Relaxed point defects in NaTb3Se4 (Pm-3m)

Each is one defect in a periodic cell, named by the atoms that it adds and removes. Nearby atoms may have rearranged, and its site needn't be the most stable one. Unless it was free, the lattice is the bulk crystal's, which may come from another functional.

One Se vacancy (Na6Se23Tb18), relaxed in r2SCAN+rVV10:
47
Lattice="-5.7519 -5.7519 5.7519 -5.7519 5.7519 5.7519 -17.2557 0 0" pbc="T T T"
Na -17.249 0.004 0.006
Se -14.378 -0.002 0.01
Na -11.504 0 0
Se -2.876 0 0
Tb -8.652 -0.001 2.85
Se -20.134 -2.876 2.915
Tb -17.255 -2.876 2.896
Se -14.38 -2.876 2.876
Tb -5.752 -2.876 2.876
Tb -20.107 -0.001 2.902
Se -17.247 0.001 2.876
Tb -14.38 -0.009 2.876
Se -11.513 0.001 2.875
Se -5.752 -0.001 2.876
Tb -17.237 2.876 2.878
Se -8.647 2.876 2.899
Tb -5.752 2.876 2.876
Se -11.502 -2.876 5.746
Tb -8.606 -2.876 5.727
Se -14.382 -0.002 5.742
Na -11.511 0.004 5.746
Tb -20.111 2.876 5.734
Se -17.246 2.876 5.742
Tb -14.383 2.876 5.72
Se -22.996 -2.876 5.753
Tb -20.128 -2.876 5.784
Se -17.265 -2.876 5.761
Tb -14.4 -2.876 5.769
Na -23 -0.004 5.758
Se -20.13 0.002 5.762
Na -17.256 0 5.752
Se -8.628 0 5.752
Se -23.01 2.876 5.758
Se -11.516 2.876 5.751
Tb -8.649 2.876 5.776
Tb -17.274 -2.876 8.626
Se -8.609 -2.876 8.605
Se -22.998 -0.001 8.628
Tb -20.132 0.009 8.628
Se -17.265 -0.001 8.627
Tb -14.404 0.001 8.602
Se -11.504 0.001 8.628
Tb -17.256 2.876 8.608
Se -14.378 2.876 8.589
Tb -25.859 0.001 8.654
Se -20.134 0.002 11.494
Na -17.263 -0.004 11.498
